Relaxed structures from a DFT study of one NH3 molecule in organosilicate glass (SiCOH) with one methyl group to three Si (modelled as Si30C10O55H30)

They can include metastable forms, forms that only their symmetry keeps from distorting, and reference structures, such as a clean host or a free molecule. Many lattices were held, and may come from another functional. Learned potentials proposed many of the starting structures, and made any amorphous part.

A cell of the film with one added NH3 (10 C, 33 H, 1 N, 55 O and 30 Si atoms), relaxed in r2SCAN+rVV10:
129
Lattice="11.9281 0.253 0.5191 0.2599 12.0237 -0.0703 0.5195 -0.0606 11.5323" pbc="T T T"
O 7.892 9.709 0.303
Si 4.706 11.13 0.406
O 6.214 11.731 0.384
Si 11.963 2.412 0.516
C 0.635 9.758 0.479
H 11.887 10.783 0.614
O 0.988 1.048 0.659
H 12.099 9.035 0.82
O 3.447 0.21 1.061
O 8.642 7.397 1.135
O 5.097 7.236 1.202
Si 9.088 5.841 1.256
O 4.649 9.809 1.323
O 4.338 3.018 1.361
O 12.019 3.751 1.41
H 6.883 4.821 1.522
Si 12.005 5.358 1.643
Si 8.172 8.848 1.645
Si 2.065 0.622 1.784
C 7.82 4.812 2.087
O 10.509 5.806 2.059
Si 5.232 8.543 2.139
H 8.155 3.772 2.163
H 10.113 0.575 2.291
O 1.092 5.507 2.291
Si 0.977 9.984 2.272
O 6.797 8.748 2.499
O 9.307 9.554 2.525
O 1.733 11.413 2.562
O 2.399 1.869 2.757
Si 3.682 2.876 2.839
O 1.927 8.787 2.793
H 8.465 0.578 2.902
H 7.609 5.181 3.096
C 9.499 0.329 3.158
H 6.143 11.464 3.243
O 3.173 4.308 3.356
O 4.413 8.31 3.498
Si 9.966 10.6 3.585
Si 1.889 5.254 3.688
O 11.55 10.232 3.684
H 4.451 11.269 3.739
O 4.8 2.301 3.83
H 9.812 0.969 3.992
Si 2.857 8.219 3.997
C 5.457 11.517 4.096
O 2.466 6.665 4.231
H 0.447 3.502 4.619
H 7.623 1.651 4.705
H 5.76 10.746 4.814
Si 5.243 1.17 4.928
C 0.818 4.474 4.961
O 9.297 10.367 5.035
H 5.397 6.42 5.081
H 4.47 4.937 5.333
H 2.737 10.268 5.326
H 6.233 4.884 5.371
C 6.919 1.631 5.542
C 2.703 9.194 5.541
C 5.36 5.484 5.648
H 0.422 0.58 5.658
H 11.885 5.36 5.72
H 1.381 4.31 5.887
H 11.577 8.579 5.855
H 6.934 2.622 6.003
O 4.126 1.214 6.141
H 10.105 7.647 6.143
H 1.78 8.984 6.089
H 3.544 8.963 6.2
H 7.3 0.915 6.278
C 10.726 8.462 6.535
Si 9.71 9.992 6.565
C 0.474 0.663 6.75
H 0.847 1.658 7
H 1.462 11.95 7.035
O 10.413 11.286 7.242
O 8.281 9.76 7.3
Si 5.379 5.787 7.446
H 11.079 8.178 7.526
Si 3.984 1.298 7.733
O 9.739 1.867 7.735
O 6.821 6.427 7.874
O 4.191 6.81 7.91
Si 10.753 0.59 7.99
O 2.857 2.397 8.122
O 5.877 10.388 8.067
O 5.194 4.391 8.293
O 3.771 11.898 8.287
O 5.4 1.757 8.394
O 7.576 3.297 8.367
Si 7.353 9.943 8.575
O 3.52 9.28 8.663
Si 9.097 2.934 8.764
O 9.997 4.279 8.805
Si 6.058 3.154 8.89
Si 4.479 10.569 8.867
O 2.019 4.669 9.097
Si 3.51 7.712 9.066
O 9.034 6.679 9.288
Si 7.455 6.978 9.254
O 1.961 7.271 9.278
O 7.184 8.556 9.386
Si 2.335 3.128 9.454
O 11.623 6.222 9.54
O 10.802 0.416 9.637
O 7.922 11.04 9.627
Si 10.141 5.596 9.736
Si 1.171 5.918 9.684
H 11.697 8.879 9.662
N 10.781 9.31 9.777
O 0.979 2.424 9.995
H 10.955 10.248 10.134
O 9.058 2.284 10.25
O 4.339 7.54 10.448
O 4.772 10.706 10.441
O 6.006 3.188 10.514
O 6.695 6.276 10.509
H 10.302 8.791 10.511
O 3.397 2.979 10.669
Si 9.996 1.12 10.862
Si 8.096 11.11 11.235
O 9.915 5.208 11.287
O 1.048 5.796 11.29
Si 5.298 6.553 11.297
Si 4.712 3.56 11.418
H 2.077 9.737 11.419
O 4.53 5.158 11.511
O 9.334 12.08 11.578
O 10.993 1.743 11.965

A cell of the film with one added NH3 (10 C, 33 H, 1 N, 55 O and 30 Si atoms), relaxed in r2SCAN+rVV10:
129
Lattice="11.9281 0.253 0.5191 0.2599 12.0237 -0.0703 0.5195 -0.0606 11.5323" pbc="T T T"
Si 0.051 2.036 0.015
O 6.287 11.658 0.232
Si 4.753 11.133 0.303
O 1.149 1.091 0.667
H 0.529 7.579 0.753
O 3.592 0.293 0.96
H 11.055 8.669 1.05
O 5.121 7.256 1.23
O 4.649 9.834 1.247
Si 9.018 5.786 1.286
O 8.578 7.342 1.266
O 4.236 3.114 1.426
O 11.837 3.609 1.452
H 6.807 4.784 1.595
Si 11.927 5.206 1.63
Si 8.114 8.844 1.595
N 11.8 8.47 1.716
Si 2.2 0.548 1.766
Si 1.004 9.918 1.826
H 8.093 3.659 2.051
C 7.778 4.708 2.093
O 10.461 5.74 2.056
Si 5.205 8.603 2.126
O 1.033 5.398 2.248
H 9.547 0.791 2.413
O 9.274 9.64 2.358
O 1.931 11.245 2.39
H 11.368 7.966 2.49
O 1.935 8.734 2.494
O 6.766 8.848 2.491
O 2.485 1.732 2.841
Si 3.64 2.872 2.915
H 7.639 4.984 3.143
O 11.583 10.575 3.2
H 6.173 11.606 3.192
C 9.144 0.344 3.325
H 8.053 0.4 3.28
Si 9.994 10.642 3.435
O 3.026 4.243 3.486
O 4.359 8.395 3.474
Si 1.794 5.278 3.689
Si 2.754 8.287 3.811
H 4.519 11.35 3.766
O 4.828 2.397 3.88
O 2.401 6.721 4.094
C 5.534 11.616 4.082
H 9.483 0.939 4.18
H 7.593 2.014 4.782
H 5.891 10.833 4.761
O 9.643 10.047 4.902
Si 5.28 1.252 4.96
C 0.655 4.669 4.998
H 5.2 6.361 5.156
H 2.948 10.268 5.221
H 12.21 3.921 5.274
H 6.089 4.834 5.309
C 2.381 9.333 5.276
H 1.321 9.608 5.298
H 4.33 4.845 5.411
H 0.395 0.616 5.528
C 6.914 1.802 5.612
H 11.721 5.585 5.644
C 5.23 5.402 5.682
H 1.173 4.606 5.962
O 4.158 1.228 6.17
H 6.81 2.729 6.182
H 2.63 8.839 6.219
H 7.394 1.065 6.264
H 11.682 8.451 6.484
Si 9.751 9.969 6.509
C 0.482 0.657 6.62
H 10.176 7.583 6.82
H 0.877 1.637 6.896
H 1.472 11.924 6.853
C 10.732 8.503 7.025
O 8.217 9.85 7.058
O 10.363 11.343 7.104
Si 5.36 5.641 7.483
O 9.784 1.885 7.744
Si 3.961 1.236 7.758
Si 10.782 0.585 7.905
O 6.843 6.221 7.861
O 5.833 10.433 7.939
O 4.221 6.68 8.023
H 10.96 8.52 8.096
O 2.837 2.329 8.159
O 3.684 11.823 8.228
O 5.188 4.238 8.313
Si 7.311 9.938 8.368
O 5.36 1.626 8.504
O 7.569 3.134 8.51
O 3.542 9.19 8.584
Si 9.126 2.877 8.835
O 9.928 4.282 8.84
Si 4.451 10.518 8.788
Si 6.036 3.024 8.98
O 1.942 4.609 8.991
Si 3.521 7.654 9.101
O 7.118 8.512 9.093
Si 7.434 6.945 9.178
O 9.025 6.72 9.272
O 1.978 7.195 9.351
O 10.87 0.299 9.528
Si 2.292 3.101 9.454
O 7.979 10.922 9.475
O 11.582 6.227 9.56
Si 10.095 5.608 9.748
Si 1.142 5.843 9.661
O 0.943 2.402 10.021
O 9.22 2.191 10.303
O 4.796 10.674 10.349
O 6.696 6.358 10.5
O 4.332 7.598 10.503
O 5.951 3.129 10.598
O 3.334 3.059 10.691
Si 10.103 0.931 10.812
H 1.914 9.184 11.006
Si 8.133 10.967 11.088
H 2.327 10.887 11.163
O 9.833 5.228 11.293
O 1.022 5.591 11.259
Si 5.311 6.599 11.316
Si 4.657 3.592 11.46
O 4.549 5.199 11.494
C 1.634 10.117 11.502
O 9.408 11.871 11.456
H 12.575 10.647 11.627
O 8.356 9.479 11.684
O 11.108 1.422 11.972

A cell of the film with one added NH3 (10 C, 33 H, 1 N, 55 O and 30 Si atoms), relaxed in r2SCAN+rVV10:
129
Lattice="11.9281 0.253 0.5191 0.2599 12.0237 -0.0703 0.5195 -0.0606 11.5323" pbc="T T T"
H 1.774 9.723 0.014
H 0.246 10.617 0.072
H 0.253 8.858 0.288
O 7.88 9.655 0.328
O 6.224 11.7 0.428
O 10.49 1.743 0.496
C 0.799 9.78 0.513
Si 4.707 11.12 0.454
Si 11.957 2.405 0.604
O 0.994 1.064 0.769
O 3.454 0.218 1.083
O 5.156 7.256 1.249
Si 9.092 5.812 1.323
O 8.517 7.32 1.262
O 4.376 3.003 1.439
O 4.616 9.812 1.387
O 11.96 3.746 1.494
H 6.965 4.631 1.578
Si 12.001 5.36 1.697
Si 8.161 8.821 1.691
Si 2.096 0.622 1.86
H 8.318 3.645 2.147
C 7.911 4.662 2.127
O 10.521 5.854 2.112
Si 5.24 8.559 2.199
O 1.109 5.492 2.335
Si 1.029 9.988 2.321
H 10.018 0.592 2.363
O 9.33 9.521 2.533
O 6.792 8.826 2.569
O 1.792 11.407 2.649
O 2.449 1.855 2.842
Si 3.718 2.876 2.917
O 1.931 8.774 2.883
H 8.388 0.513 3.02
C 9.438 0.296 3.238
H 7.695 4.967 3.156
H 6.122 11.476 3.297
O 3.191 4.308 3.415
O 4.422 8.285 3.551
Si 9.977 10.561 3.603
Si 1.896 5.241 3.738
O 11.569 10.247 3.681
H 4.431 11.291 3.799
O 4.834 2.322 3.923
H 9.751 0.923 4.082
Si 2.873 8.198 4.069
C 5.441 11.525 4.154
O 2.467 6.647 4.3
H 0.463 3.471 4.646
H 7.636 1.634 4.814
H 5.741 10.741 4.859
Si 5.248 1.167 5.008
C 0.815 4.447 4.996
H 5.411 6.379 5.143
O 9.338 10.266 5.061
H 6.236 4.835 5.418
H 4.473 4.904 5.397
H 2.816 10.239 5.412
C 6.923 1.604 5.642
C 2.747 9.165 5.62
H 0.435 0.547 5.711
H 11.868 5.32 5.738
C 5.371 5.442 5.707
H 1.362 4.291 5.933
H 11.603 8.552 5.983
H 6.935 2.59 6.114
O 4.123 1.212 6.215
H 1.817 8.982 6.167
H 3.577 8.902 6.279
H 7.294 0.88 6.376
H 10.203 7.595 6.487
Si 9.722 9.977 6.606
C 10.795 8.488 6.72
C 0.49 0.617 6.804
H 0.88 1.603 7.063
H 1.468 11.89 7.08
O 8.296 9.732 7.348
O 10.391 11.285 7.287
Si 5.403 5.74 7.504
H 11.237 8.344 7.71
Si 3.979 1.273 7.808
O 9.773 1.863 7.8
O 6.859 6.36 7.923
Si 10.767 0.573 8.048
O 4.234 6.78 7.973
O 5.878 10.388 8.098
O 2.857 2.367 8.216
O 3.759 11.865 8.34
O 7.58 3.236 8.436
O 5.206 4.348 8.354
O 5.397 1.713 8.48
Si 7.342 9.923 8.606
O 3.543 9.244 8.716
Si 9.107 2.911 8.836
O 9.966 4.279 8.87
Si 4.483 10.545 8.915
Si 6.064 3.111 8.962
Si 3.537 7.677 9.125
O 2.05 4.655 9.154
O 9.068 6.707 9.331
Si 7.474 6.951 9.295
O 1.988 7.245 9.325
O 7.171 8.527 9.396
Si 2.348 3.121 9.541
O 11.654 6.167 9.546
O 10.812 0.367 9.687
Si 1.183 5.901 9.731
O 7.94 10.997 9.668
Si 10.16 5.598 9.789
H 10.251 8.628 9.94
H 11.854 8.988 9.927
O 0.99 2.427 10.09
O 9.088 2.249 10.317
O 4.364 7.512 10.51
N 11.03 8.925 10.525
O 4.795 10.682 10.484
O 6.019 3.162 10.585
O 6.727 6.256 10.558
O 3.41 2.984 10.759
H 10.827 9.874 10.831
Si 10.015 1.07 10.918
O 9.935 5.226 11.34
O 1.063 5.758 11.332
Si 8.1 11.066 11.281
Si 5.339 6.543 11.362
Si 4.738 3.55 11.499
O 4.581 5.149 11.603
O 9.347 12.025 11.625

A cell of the film (10 C, 30 H, 55 O and 30 Si atoms), relaxed in r2SCAN+rVV10:
125
Lattice="11.9281 0.253 0.5191 0.2599 12.0237 -0.0703 0.5195 -0.0606 11.5323" pbc="T T T"
C 0.608 9.737 0.446
Si 4.702 11.118 0.393
O 6.227 11.663 0.378
O 1.043 1.06 0.622
H 11.834 10.745 0.595
H 12.095 9.002 0.796
O 3.485 0.215 1.085
Si 9.081 5.808 1.249
O 5.116 7.22 1.21
O 8.571 7.342 1.163
O 4.283 3.029 1.344
O 4.602 9.78 1.279
O 12.012 3.741 1.391
H 6.912 4.711 1.516
Si 12.005 5.35 1.619
Si 8.182 8.83 1.617
Si 2.082 0.617 1.773
O 10.512 5.805 2.037
H 8.23 3.678 2.087
C 7.861 4.709 2.062
Si 5.231 8.55 2.118
Si 0.983 9.963 2.233
H 10.025 0.541 2.333
O 1.096 5.5 2.265
O 6.79 8.819 2.452
O 9.337 9.489 2.509
O 1.727 11.398 2.519
O 1.953 8.777 2.744
O 2.39 1.851 2.771
Si 3.661 2.874 2.835
H 8.397 0.465 2.995
H 7.661 5.028 3.09
C 9.448 0.253 3.214
H 6.153 11.472 3.233
O 3.15 4.297 3.374
O 4.428 8.316 3.488
Si 9.982 10.518 3.589
Si 1.874 5.261 3.675
O 11.574 10.193 3.673
H 4.46 11.279 3.722
O 4.804 2.306 3.802
Si 2.865 8.222 3.967
H 9.759 0.889 4.051
C 5.465 11.527 4.083
O 2.466 6.671 4.207
H 0.409 3.534 4.615
H 7.608 1.733 4.696
H 5.764 10.757 4.804
Si 5.242 1.184 4.911
C 0.78 4.51 4.947
O 9.335 10.204 5.036
H 5.405 6.446 5.09
H 4.475 4.963 5.332
H 2.773 10.277 5.29
H 6.239 4.904 5.352
C 6.908 1.668 5.533
C 2.704 9.204 5.506
H 0.396 0.475 5.629
C 5.37 5.503 5.646
H 11.845 5.402 5.683
H 1.329 4.359 5.883
H 6.891 2.649 6.016
H 1.768 9.023 6.04
O 4.118 1.226 6.118
H 11.631 8.589 6.118
H 3.526 8.95 6.182
H 7.314 0.95 6.255
Si 9.689 9.992 6.6
C 0.464 0.572 6.719
H 10.251 7.626 6.66
C 10.807 8.554 6.838
H 0.898 1.547 6.947
H 1.412 11.825 7.01
O 10.279 11.361 7.229
O 8.249 9.723 7.305
Si 5.405 5.786 7.447
Si 3.957 1.309 7.709
O 9.8 1.946 7.736
H 11.223 8.502 7.848
O 6.86 6.404 7.873
O 4.235 6.819 7.929
Si 10.735 0.611 7.982
O 5.856 10.455 8.048
O 2.83 2.413 8.085
O 5.207 4.385 8.28
O 3.725 11.911 8.257
O 5.369 1.753 8.389
O 7.573 3.249 8.383
Si 7.306 9.955 8.563
O 3.53 9.285 8.65
Si 9.116 2.983 8.77
O 9.932 4.381 8.769
Si 4.451 10.599 8.85
Si 6.05 3.138 8.889
O 1.973 4.676 9.048
Si 3.529 7.721 9.072
O 9.037 6.796 9.321
Si 7.441 7.004 9.257
O 1.986 7.273 9.273
Si 2.305 3.144 9.417
O 7.086 8.57 9.368
O 11.61 6.282 9.53
O 10.781 0.399 9.617
O 7.941 11.02 9.609
Si 10.125 5.671 9.728
Si 1.163 5.94 9.662
O 0.96 2.426 9.971
O 9.137 2.343 10.259
O 4.744 10.754 10.422
O 5.983 3.178 10.514
O 6.692 6.28 10.504
O 4.346 7.565 10.465
O 3.372 3.01 10.63
Si 10.012 1.119 10.854
Si 8.12 11.088 11.219
O 9.91 5.226 11.264
O 1.051 5.785 11.266
Si 5.3 6.56 11.298
Si 4.682 3.571 11.4
H 2.037 9.738 11.369
Si 0.569 2.087 11.512
O 4.52 5.17 11.493
O 9.306 12.116 11.563
O 8.497 9.629 11.791
O 11.026 1.684 11.975
